Relaxed structures from a DFT study of gaseous CoOI2; name: diiodooxocobalt

They can include metastable forms and fragments. An ion may have rearranged or come apart. Learned potentials proposed many of the starting structures.

The neutral form of CoOI2 (1 Co, 2 I and 1 O atoms, sextet), relaxed in ωB97X-D3(BJ):
4
pbc="F F F"
Co 0.204 -0.359 -0.446
O 0.724 -1.317 -1.654
I 0.004 2.131 0.225
I -0.933 -0.455 1.875

The cation of CoOI2 (1 Co, 2 I and 1 O atoms, charge +1, quintet), relaxed in ωB97X-D3(BJ):
4
pbc="F F F"
Co 0.387 -0.679 1.205
O -0.225 0.981 0.869
I 0.428 -1.642 -1.093
I -0.591 1.341 -0.98

The anion of CoOI2 (1 Co, 2 I and 1 O atoms, charge -1, quintet), relaxed in ωB97X-D3(BJ):
4
pbc="F F F"
Co 0.07 -0.155 -0.169
O 0.555 -1.218 -1.319
I 0.55 2.338 -0.417
I -1.176 -0.965 1.905
